Relaxed structures: I4/mcm Ta5Si3(101) on P-4m2 InGaSb2(100) [zincblende (110)]

2 cells of Ta5Si3(101) on 4 of InGaSb2(100), with [1-1-1] along [011]; the film is strained by +4.8% and −2.2% in the plane and −0.9% along its normal. The learned potential PET-MAD placed the film on the substrate, for up to three pairs of terminations. DFT then relaxed up to 6 Å on each side of the interface, with the rest of the substrate held and the rest of the film rigid, and the same atoms of each slab alone.

The interface (20 Ga, 20 In, 40 Sb, 36 Si and 60 Ta atoms), relaxed in r2SCAN+rVV10:
176
Lattice="4.4447 6.3882 0 -13.3339 6.3882 0 0 0 48" pbc="T T F"
Sb -6.674 4.46 7.115
Sb -2.229 4.46 7.115
Sb 2.215 4.46 7.115
Sb -6.674 10.848 7.115
In -8.896 5.939 7.865
In -4.452 5.939 7.865
In -0.007 5.939 7.865
In -8.896 12.327 7.865
Ga -6.662 3.246 9.497
Ga -2.217 3.246 9.497
Ga 2.228 3.246 9.497
Ga -6.662 9.634 9.497
Sb 0.003 1.752 9.557
Sb -8.886 8.14 9.557
Sb -4.441 8.14 9.557
Sb 0.003 8.14 9.557
In 0 0 11.774
Sb -6.667 4.681 11.774
Sb -2.222 4.681 11.774
Sb 2.222 4.681 11.774
In -8.889 6.388 11.774
In -4.445 6.388 11.774
In 0 6.388 11.774
Sb -6.667 11.069 11.774
Sb 0 1.708 13.997
Ga -6.667 3.194 13.997
Ga -2.222 3.194 13.997
Ga 2.222 3.194 13.997
Sb -8.889 8.096 13.997
Sb -4.445 8.096 13.997
Sb 0 8.096 13.997
Ga -6.667 9.582 13.997
In 0 0 16.219
Sb -6.667 4.681 16.219
Sb -2.222 4.681 16.219
Sb 2.222 4.681 16.219
In -8.889 6.388 16.219
In -4.445 6.388 16.219
In 0 6.388 16.219
Sb -6.667 11.069 16.219
Sb 0 1.708 18.442
Ga -6.667 3.194 18.442
Ga -2.222 3.194 18.442
Ga 2.222 3.194 18.442
Sb -8.889 8.096 18.442
Sb -4.445 8.096 18.442
Sb 0 8.096 18.442
Ga -6.667 9.582 18.442
In 0 0 20.664
Sb -6.667 4.681 20.664
Sb -2.222 4.681 20.664
Sb 2.222 4.681 20.664
In -8.889 6.388 20.664
In -4.445 6.388 20.664
In 0 6.388 20.664
Sb -6.667 11.069 20.664
Ga -2.149 9.346 22.66
Sb 0.014 1.795 22.839
Ga -6.608 9.512 22.834
Ga -2.163 3.296 22.896
Sb -4.42 8.009 22.929
Sb 0.156 8.078 22.88
Sb -8.899 8.172 22.876
Ga 2.209 3.326 23.044
Sb -6.436 4.443 24.76
In -8.653 6.149 24.769
In -8.887 12.638 24.814
Sb -2.179 4.915 25.029
Sb -6.589 11.071 25.026
In 0.12 6.551 25.233
In -4.565 6.539 25.346
Sb 2.219 4.634 25.475
Sb -3.865 9.311 26.927
Sb -7.387 7.199 27.109
Sb 0.618 1.196 27.247
Ga -1.662 3.652 27.237
Ga -8.674 9.73 27.203
Ga -5.819 4.492 27.46
Sb 0.079 8.385 27.591
Ga -6.681 11.547 27.758
Ta 2.051 3.498 28.264
Ta -4.553 6.813 28.267
Ta -8.574 5.009 28.926
Ta -1.823 1.775 29.016
Ta -3.714 4.23 29.322
Ta -10.374 7.319 29.28
Si 1.66 5.739 29.383
Si -2.242 6.347 29.359
Ta -2.343 9.006 29.427
Ta -9.022 12.167 29.42
Si -5.053 8.987 29.476
Si -9.014 9.522 29.648
Ta -0.61 4.326 29.789
Ta -7.299 7.536 29.851
Si -6.213 5.185 30.039
Si 0.502 1.993 30.077
Ta -0.048 7.48 30.349
Ta -6.714 10.701 30.381
Ta 2.278 3.697 31.113
Ta -4.381 6.882 31.061
Si -2.588 2.818 31.384
Si -9.217 6.023 31.377
Ta -4.945 3.791 31.725
Ta 2.855 6.798 31.669
Ta -11.602 6.953 31.727
Ta -3.786 10.016 31.682
Si 0.549 5.422 31.826
Si -6.095 8.624 31.848
Ta -2.125 5.381 31.983
Si -2.152 8.047 32.133
Ta -8.814 8.581 32.069
Si -8.822 11.25 32.14
Ta -0.191 2.926 32.573
Ta -6.847 6.131 32.596
Ta 0.188 7.515 33.288
Ta -6.483 10.706 33.3
Si -4.472 5.581 33.667
Si -11.156 8.766 33.673
Ta 2.126 5.034 33.908
Ta -4.541 8.228 33.908
Ta -6.105 3.448 34.044
Si -0.548 5.025 34.048
Ta -12.772 6.642 34.044
Si -7.215 8.22 34.048
Ta -2.871 3.59 34.177
Ta -9.538 6.785 34.177
Si -1.845 1.226 34.415
Si -8.512 4.42 34.415
Ta -2.284 6.804 34.827
Ta -8.951 9.998 34.827
Ta 0.015 2.919 35.503
Ta -6.652 6.114 35.503
Si -0.424 8.496 35.916
Si -7.091 11.69 35.916
Ta 0.607 6.133 36.157
Ta -6.06 9.327 36.157
Si -1.736 4.692 36.26
Ta 3.808 6.23 36.29
Si -8.402 7.886 36.26
Ta -2.859 9.424 36.29
Ta -4.406 4.682 36.408
Ta -11.073 7.876 36.408
Si 2.199 4.116 36.653
Si -4.467 7.31 36.653
Ta -2.446 2.204 37.005
Ta -9.113 5.398 37.005
Ta -2.106 6.771 37.786
Ta -8.773 9.965 37.786
Si -0.07 1.657 38.121
Si -6.737 4.851 38.121
Ta -0.169 4.286 38.282
Ta -6.836 7.48 38.282
Si -2.883 4.302 38.483
Si -9.55 7.496 38.483
Ta -5.149 2.847 38.608
Ta 2.681 5.909 38.588
Ta -11.816 6.041 38.608
Ta -3.986 9.103 38.588
Si 0.281 6.858 38.929
Si -6.386 10.052 38.929
Ta -4.553 6.146 39.41
Ta -11.22 9.34 39.41
Ta -2.231 2.141 39.881
Ta -8.898 5.335 39.881
Ta -1.605 5.392 40.413
Ta -8.272 8.586 40.413
Si -2.652 7.785 40.463
Si -9.319 10.98 40.463
Ta 0.103 0.769 40.669
Ta -6.564 3.963 40.669
Si -3.915 3.975 40.755
Ta 1.445 5.473 40.802
Si -10.582 7.169 40.755
Ta -5.222 8.667 40.802
Si -0.076 3.375 40.919
Si -6.743 6.569 40.919

The strained slab of I4/mcm Ta5Si3(101) alone (36 Si and 60 Ta atoms), relaxed in r2SCAN+rVV10:
96
Lattice="4.4447 6.3882 0 -13.3339 6.3882 0 0 0 25.6" pbc="T T F"
Ta 2.303 3.602 6.541
Ta -4.364 6.796 6.541
Ta -1.792 1.83 7.436
Ta -8.46 5.024 7.436
Si -2.038 6.394 7.423
Si -8.705 9.588 7.422
Si 1.719 5.824 7.5
Si -4.948 9.018 7.5
Ta -3.445 4.207 7.589
Ta -10.111 7.402 7.59
Si 0.745 2.006 7.782
Si -5.922 5.2 7.783
Ta -2.301 9.026 7.755
Ta -8.968 12.22 7.755
Ta -0.501 4.351 7.96
Ta -7.168 7.545 7.96
Ta 0.054 7.553 8.564
Ta -6.613 10.747 8.564
Ta 2.386 3.709 9.185
Ta -4.281 6.904 9.185
Si -2.565 2.834 9.68
Si -9.232 6.028 9.68
Ta -4.933 3.799 9.814
Ta -11.6 6.993 9.814
Ta 2.869 6.783 9.868
Ta -3.798 9.977 9.868
Si 0.618 5.417 9.968
Si -6.049 8.611 9.968
Ta -2.044 5.408 10.14
Ta -8.711 8.602 10.14
Si -2.082 8.047 10.307
Si -8.749 11.242 10.307
Ta -0.097 2.924 10.595
Ta -6.764 6.118 10.595
Ta 0.255 7.499 11.472
Ta -6.412 10.693 11.472
Si -4.43 5.559 11.804
Si -11.097 8.753 11.804
Ta 2.194 5.012 12.041
Ta -4.473 8.206 12.041
Ta -6.037 3.425 12.177
Si -0.481 5.003 12.182
Ta -12.704 6.62 12.177
Si -7.148 8.197 12.182
Ta -2.803 3.568 12.31
Ta -9.47 6.762 12.31
Si -1.777 1.203 12.548
Si -8.444 4.397 12.548
Ta -2.217 6.782 12.961
Ta -8.884 9.976 12.961
Ta 0.083 2.897 13.637
Ta -6.584 6.091 13.637
Si -0.357 8.474 14.05
Si -7.024 11.668 14.05
Ta 0.674 6.111 14.291
Ta -5.993 9.305 14.291
Si -1.668 4.67 14.393
Ta 3.876 6.208 14.423
Si -8.335 7.864 14.393
Ta -2.791 9.402 14.423
Ta -4.339 4.66 14.542
Ta -11.006 7.854 14.542
Si 2.267 4.094 14.786
Si -4.4 7.288 14.786
Ta -2.379 2.182 15.138
Ta -9.046 5.376 15.138
Ta -2.039 6.749 15.919
Ta -8.706 9.943 15.919
Si -0.002 1.635 16.254
Si -6.669 4.829 16.254
Ta -0.101 4.263 16.415
Ta -6.768 7.458 16.415
Si -2.815 4.279 16.617
Si -9.482 7.473 16.617
Ta -5.082 2.825 16.741
Ta 2.748 5.887 16.722
Ta -11.749 6.019 16.741
Ta -3.919 9.081 16.722
Si 0.348 6.836 17.062
Si -6.319 10.03 17.062
Ta -4.486 6.124 17.543
Ta -11.152 9.318 17.543
Ta -2.163 2.119 18.014
Ta -8.83 5.313 18.014
Ta -1.538 5.369 18.547
Ta -8.205 8.563 18.547
Si -2.585 7.763 18.597
Si -9.252 10.957 18.597
Ta 0.171 0.747 18.802
Ta -6.496 3.941 18.802
Si -3.847 3.953 18.889
Ta 1.513 5.451 18.935
Si -10.514 7.147 18.889
Ta -5.154 8.645 18.935
Si -0.009 3.353 19.053
Si -6.675 6.547 19.053

The interface (20 Ga, 20 In, 40 Sb, 36 Si and 60 Ta atoms), relaxed in r2SCAN+rVV10:
176
Lattice="4.4447 6.3882 0 -13.3339 6.3882 0 0 0 48" pbc="T T F"
Sb -6.674 4.46 7.092
Sb -2.229 4.46 7.092
Sb 2.215 4.46 7.092
Sb -6.674 10.848 7.092
In -8.896 5.939 7.842
In -4.452 5.939 7.842
In -0.007 5.939 7.842
In -8.896 12.327 7.842
Sb 0.003 1.752 9.534
Ga -6.662 3.246 9.474
Ga -2.217 3.246 9.474
Ga 2.228 3.246 9.474
Sb -8.886 8.14 9.534
Sb -4.441 8.14 9.534
Sb 0.003 8.14 9.534
Ga -6.662 9.634 9.474
In 0 0 11.752
Sb -6.667 4.681 11.752
Sb -2.222 4.681 11.752
Sb 2.222 4.681 11.752
In -8.889 6.388 11.752
In -4.445 6.388 11.752
In 0 6.388 11.752
Sb -6.667 11.069 11.752
Sb 0 1.708 13.974
Ga -6.667 3.194 13.974
Ga -2.222 3.194 13.974
Ga 2.222 3.194 13.974
Sb -8.889 8.096 13.974
Sb -4.445 8.096 13.974
Sb 0 8.096 13.974
Ga -6.667 9.582 13.974
In 0 0 16.196
Sb -6.667 4.681 16.196
Sb -2.222 4.681 16.196
Sb 2.222 4.681 16.196
In -8.889 6.388 16.196
In -4.445 6.388 16.196
In 0 6.388 16.196
Sb -6.667 11.069 16.196
Sb 0 1.708 18.419
Ga -6.667 3.194 18.419
Ga -2.222 3.194 18.419
Ga 2.222 3.194 18.419
Sb -8.889 8.096 18.419
Sb -4.445 8.096 18.419
Sb 0 8.096 18.419
Ga -6.667 9.582 18.419
In 0 0 20.641
Sb -6.667 4.681 20.641
Sb -2.222 4.681 20.641
Sb 2.222 4.681 20.641
In -8.889 6.388 20.641
In -4.445 6.388 20.641
In 0 6.388 20.641
Sb -6.667 11.069 20.641
Ga -2.19 3.115 22.777
Sb -8.929 8.17 22.81
Sb -4.529 8.19 22.786
Ga -2.162 9.404 22.769
Sb 0.071 1.704 22.894
Ga 2.206 3.282 22.872
Sb 0.059 7.96 22.977
Ga -6.746 9.711 22.985
In -8.817 6.093 24.638
In -4.421 6.13 24.619
Sb -2.015 4.723 24.829
Sb -6.624 4.452 25.046
Sb 2.339 4.892 25.013
In -13.141 6.537 25.24
Sb -6.643 10.974 25.399
In 0.101 6.612 25.547
Sb -3.423 3.103 26.722
Sb -8.373 7.315 27.144
Ga -10.517 9.873 27.136
Sb -3.991 7.266 27.192
Sb -0.019 2.073 27.462
Ga -6.75 4.968 27.698
Ga -7.494 9.784 27.913
Ga -0.318 6.471 28.173
Ta -4.124 4.816 28.839
Ta -10.772 7.931 28.847
Ta -5.965 7.227 29.216
Ta -2.268 2.503 29.317
Ta 0.865 4.03 29.274
Si -4.424 9.38 29.306
Si -7.186 11.948 29.319
Si -4.953 2.395 29.358
Ta -8.976 5.678 29.398
Si 2.232 6.224 29.352
Ta -2.756 7.374 29.649
Ta -9.525 10.562 29.679
Si -1.783 4.977 29.908
Si -8.568 8.194 30.094
Ta 0.02 0.939 30.231
Ta -6.671 4.13 30.259
Ta -6.563 9.837 30.798
Ta 0.105 6.662 30.947
Si -4.745 5.87 31.255
Si -11.396 9.05 31.284
Ta -3.752 3.474 31.563
Ta -0.448 3.622 31.577
Ta -10.425 6.657 31.586
Ta -7.128 6.792 31.58
Si -1.595 8.446 31.707
Si -8.254 11.624 31.691
Ta 2.373 5.24 31.893
Ta -4.298 8.418 31.853
Si -2.111 1.504 32.014
Si -8.811 4.682 32.052
Ta -2.349 5.964 32.433
Ta -9.019 9.174 32.497
Ta 0.231 0.961 33.157
Ta -6.438 4.154 33.163
Si 0.022 5.424 33.534
Si -6.629 8.62 33.513
Ta -0.044 8.064 33.774
Ta -6.719 11.245 33.782
Ta -1.594 3.3 33.89
Ta -8.257 6.504 33.906
Si -2.719 8.067 33.926
Si -9.381 11.276 33.944
Ta 1.614 3.426 34.049
Ta -5.053 6.62 34.049
Si -4.027 4.256 34.287
Si -10.694 7.45 34.287
Ta 2.201 6.64 34.7
Ta -4.466 9.834 34.7
Ta -2.167 5.949 35.376
Ta -8.834 9.143 35.376
Si -0.384 1.944 35.789
Si -7.051 5.138 35.789
Ta -1.575 9.163 36.029
Ta -8.242 12.357 36.029
Ta -2.791 2.917 36.159
Si 2.767 4.537 36.156
Ta -9.458 6.112 36.159
Si -3.9 7.731 36.156
Ta 0.088 4.524 36.295
Ta -6.579 7.718 36.295
Si 0.037 7.162 36.541
Si -6.63 10.356 36.541
Ta -4.631 5.242 36.867
Ta -11.298 8.436 36.867
Ta 2.375 6.615 37.695
Ta -4.292 9.809 37.695
Si -2.267 4.696 38.009
Si -8.934 7.89 38.009
Ta -2.324 7.313 38.16
Ta -8.991 10.507 38.16
Si 1.633 4.133 38.357
Si -5.034 7.327 38.357
Ta -3.906 2.554 38.492
Ta -0.618 2.72 38.476
Ta -10.573 5.748 38.492
Ta -7.285 5.914 38.476
Si -6.285 3.501 38.687
Si -12.952 6.695 38.687
Ta -0.087 5.897 39.271
Ta -6.754 9.091 39.271
Ta -4.418 5.222 39.791
Ta -11.085 8.416 39.791
Ta 2.88 5.228 40.306
Ta -3.787 8.422 40.306
Si 1.582 7.519 40.532
Si -5.085 10.714 40.532
Ta -2.112 3.678 40.557
Ta -8.779 6.872 40.557
Ta -0.891 8.631 40.726
Ta -7.558 11.825 40.726
Si 0.552 3.827 40.766
Si -2.23 6.371 40.787
Si -6.115 7.021 40.766
Si -8.897 9.565 40.787
Ta -0.318 1.399 40.934
Ta -6.985 4.594 40.934

The strained slab of I4/mcm Ta5Si3(101) alone (36 Si and 60 Ta atoms), relaxed in r2SCAN+rVV10:
96
Lattice="4.4447 6.3882 0 -13.3339 6.3882 0 0 0 25.6" pbc="T T F"
Ta -4.078 4.831 6.883
Ta -10.745 8.025 6.882
Si -4.915 2.39 7.033
Si -11.582 5.584 7.033
Si 2.283 6.208 7.045
Si -4.384 9.402 7.045
Ta 0.965 3.957 7.108
Ta -5.702 7.151 7.108
Ta -2.273 2.507 7.263
Ta -8.94 5.701 7.263
Si -1.563 5.058 7.389
Si -8.231 8.252 7.39
Ta -2.828 7.381 7.498
Ta -9.495 10.575 7.498
Ta 0.041 0.966 8.04
Ta -6.626 4.16 8.04
Ta 0.148 6.698 8.527
Ta -6.519 9.892 8.527
Si -4.776 5.852 9.17
Si -11.442 9.046 9.17
Ta -3.76 3.45 9.341
Ta -0.481 3.615 9.312
Ta -10.427 6.645 9.341
Ta -7.148 6.809 9.312
Si -1.562 8.434 9.45
Si -8.229 11.629 9.45
Ta 2.404 5.238 9.647
Ta -4.263 8.432 9.647
Si -2.111 1.487 9.816
Si -8.778 4.681 9.816
Ta -2.3 5.954 10.098
Ta -8.967 9.148 10.098
Ta 0.245 0.931 10.952
Ta -6.422 4.125 10.952
Si 0.04 5.4 11.285
Si -6.627 8.594 11.285
Ta -0.024 8.016 11.53
Ta -6.691 11.21 11.53
Ta -1.557 3.29 11.665
Ta -8.224 6.484 11.665
Si -2.685 8.013 11.675
Si -9.352 11.207 11.675
Ta 1.638 3.384 11.806
Ta -5.029 6.579 11.806
Si -4.003 4.214 12.044
Si -10.67 7.408 12.044
Ta 2.225 6.598 12.456
Ta -4.442 9.792 12.456
Ta -2.143 5.907 13.132
Ta -8.81 9.102 13.132
Si -0.36 1.902 13.545
Si -7.027 5.096 13.545
Ta -1.551 9.121 13.786
Ta -8.218 12.315 13.786
Ta -2.767 2.875 13.916
Si 2.791 4.495 13.913
Ta -9.434 6.07 13.916
Si -3.876 7.689 13.913
Ta 0.112 4.482 14.051
Ta -6.555 7.676 14.051
Si 0.061 7.12 14.298
Si -6.606 10.314 14.298
Ta -4.607 5.2 14.624
Ta -11.274 8.394 14.624
Ta 2.399 6.573 15.452
Ta -4.268 9.767 15.452
Si -2.243 4.654 15.765
Si -8.91 7.848 15.765
Ta -2.3 7.271 15.916
Ta -8.966 10.465 15.916
Si 1.657 4.091 16.114
Si -5.01 7.285 16.114
Ta -3.882 2.513 16.249
Ta -0.594 2.678 16.233
Ta -10.549 5.707 16.249
Ta -7.261 5.872 16.233
Si -6.261 3.459 16.444
Si -12.928 6.653 16.444
Ta -0.063 5.855 17.028
Ta -6.73 9.049 17.028
Ta -4.394 5.18 17.547
Ta -11.061 8.374 17.547
Ta 2.904 5.186 18.063
Ta -3.763 8.38 18.063
Ta -2.088 3.636 18.314
Ta -8.755 6.83 18.314
Si 1.606 7.478 18.289
Si -5.061 10.672 18.289
Si 0.576 3.785 18.523
Si -2.206 6.329 18.544
Si -6.091 6.979 18.523
Ta -0.867 8.589 18.482
Si -8.873 9.523 18.544
Ta -7.534 11.784 18.482
Ta -0.294 1.358 18.691
Ta -6.961 4.552 18.691

The interface (20 Ga, 20 In, 40 Sb, 36 Si and 60 Ta atoms), relaxed in r2SCAN+rVV10:
176
Lattice="4.4447 6.3882 0 -13.3339 6.3882 0 0 0 48" pbc="T T F"
Sb -0.003 1.559 6.962
Sb -8.892 7.947 6.962
Sb -4.447 7.947 6.962
Sb -0.003 7.947 6.962
Ga -2.225 2.757 7.822
Ga -11.115 9.146 7.822
Ga -6.67 9.146 7.822
Ga -2.225 9.146 7.822
In 0.003 0.08 9.395
In -8.887 6.468 9.395
In -4.442 6.468 9.395
In 0.003 6.468 9.395
Sb -6.668 4.735 9.555
Sb -2.223 4.736 9.555
Sb 2.222 4.736 9.555
Sb -6.668 11.124 9.555
Sb 0 1.708 11.723
Ga -6.667 3.194 11.723
Ga -2.222 3.194 11.723
Ga 2.222 3.194 11.723
Sb -8.889 8.096 11.723
Sb -4.445 8.096 11.723
Sb 0 8.096 11.723
Ga -6.667 9.582 11.723
In 0 0 13.945
Sb -6.667 4.681 13.945
Sb -2.222 4.681 13.945
Sb 2.222 4.681 13.945
In -8.889 6.388 13.945
In -4.445 6.388 13.945
In 0 6.388 13.945
Sb -6.667 11.069 13.945
Sb 0 1.708 16.167
Ga -6.667 3.194 16.167
Ga -2.222 3.194 16.167
Ga 2.222 3.194 16.167
Sb -8.889 8.096 16.167
Sb -4.445 8.096 16.167
Sb 0 8.096 16.167
Ga -6.667 9.582 16.167
In 0 0 18.39
Sb -6.667 4.681 18.39
Sb -2.222 4.681 18.39
Sb 2.222 4.681 18.39
In -8.889 6.388 18.39
In -4.445 6.388 18.39
In 0 6.388 18.39
Sb -6.667 11.069 18.39
Sb 0 1.708 20.612
Ga -6.667 3.194 20.612
Ga -2.222 3.194 20.612
Ga 2.222 3.194 20.612
Sb -8.889 8.096 20.612
Sb -4.445 8.096 20.612
Sb 0 8.096 20.612
Ga -6.667 9.582 20.612
Sb 2.178 4.812 22.683
Sb -2.205 4.869 22.716
In -8.861 6.36 22.809
In -8.798 12.677 22.762
Sb -6.697 4.549 22.901
In -4.546 6.383 22.882
Sb -6.57 10.969 22.862
In 0.034 6.621 23.055
Sb -0.047 1.898 24.714
Sb -8.836 8.305 24.822
Ga -2.224 3.43 24.898
Ga 2.219 3.4 24.909
Ga -2.269 9.242 25.023
Ga -6.534 9.551 25.193
Sb -4.493 7.71 25.39
Sb 0.153 8.166 25.535
Sb -11.341 5.632 26.289
In 1.763 5.175 26.916
Sb -1.193 4.671 27.094
In -8.773 6.784 27.136
In -0.571 0.764 27.194
Sb -7.168 4.171 27.336
In -4.443 5.853 27.728
Sb -11.153 8.756 27.984
Ta -0.137 7.209 28.388
Ta -6.693 10.559 28.583
Ta -0.494 2.813 29.325
Ta -7.184 5.974 29.447
Ta -5.375 3.554 29.521
Ta -12.049 6.638 29.574
Si -2.324 7.755 29.578
Si -6.19 8.328 29.592
Si -9.01 10.892 29.603
Ta -2.209 5.1 29.718
Ta -8.837 8.28 29.739
Si -3.022 2.489 29.775
Si 0.424 5.176 29.774
Ta 2.658 6.563 29.798
Ta -4 9.764 29.943
Si -9.643 5.677 30.132
Ta 2.129 3.41 30.614
Ta -4.524 6.624 30.602
Ta -0.194 7.271 31.276
Ta -6.876 10.389 31.352
Si 0.261 1.724 31.63
Si -6.325 4.919 31.688
Ta -3.976 3.915 31.85
Ta -10.713 7.148 31.929
Ta -7.367 7.354 31.941
Ta -0.698 4.148 31.954
Si 1.575 5.566 31.987
Si -5.083 8.718 32.026
Ta -2.425 8.747 32.171
Ta -9.098 11.947 32.184
Si -2.39 6.084 32.336
Si -9.089 9.28 32.343
Ta -2.152 1.63 32.687
Ta -8.802 4.822 32.674
Ta 1.928 3.459 33.491
Ta -4.716 6.627 33.496
Si -4.503 2.175 33.839
Si -11.153 5.37 33.876
Ta 0.001 5.916 34.093
Ta -6.666 9.111 34.093
Ta -2.879 4.309 34.23
Si 2.676 5.925 34.234
Ta -9.546 7.503 34.23
Si -3.991 9.119 34.234
Ta 0.554 0.972 34.363
Ta -6.113 4.166 34.363
Si -0.472 3.337 34.6
Si -7.139 6.531 34.6
Ta -2.255 7.341 35.013
Ta -8.922 10.535 35.013
Ta -2.332 1.643 35.689
Ta -8.999 4.837 35.689
Si -4.115 5.649 36.102
Si -10.782 8.843 36.102
Ta 1.521 4.817 36.343
Ta -5.146 8.011 36.343
Si 3.863 6.259 36.446
Si -2.804 9.453 36.446
Ta -1.681 4.72 36.475
Ta -8.348 7.914 36.475
Ta -4.578 3.075 36.594
Ta -11.245 6.269 36.594
Si -0.072 6.835 36.838
Si -6.739 10.029 36.838
Ta 0.129 2.358 37.191
Ta -6.538 5.552 37.191
Ta -2.433 7.374 37.972
Ta -9.1 10.568 37.972
Si -2.247 2.905 38.306
Si -8.914 6.1 38.306
Ta 2.297 6.665 38.468
Ta -4.37 9.859 38.468
Si -6.102 3.455 38.669
Si -12.768 6.649 38.669
Ta -3.835 4.91 38.793
Ta -0.553 5.041 38.774
Ta -10.502 8.104 38.793
Ta -7.22 8.236 38.774
Si 1.847 4.092 39.114
Si -4.82 7.286 39.114
Ta 0.014 7.999 39.595
Ta -6.653 11.193 39.595
Ta -0.087 2.421 40.066
Ta -6.753 5.615 40.066
Ta 3.733 5.559 40.599
Si -1.887 6.359 40.649
Ta -2.934 8.753 40.599
Si -8.554 9.553 40.649
Si -5.069 3.781 40.941
Ta -2.42 3.793 40.855
Si -11.736 6.976 40.941
Ta -9.087 6.987 40.855
Ta 0.682 5.478 40.988
Ta -5.985 8.672 40.988
Si -2.241 1.188 41.105
Si -8.908 4.382 41.105
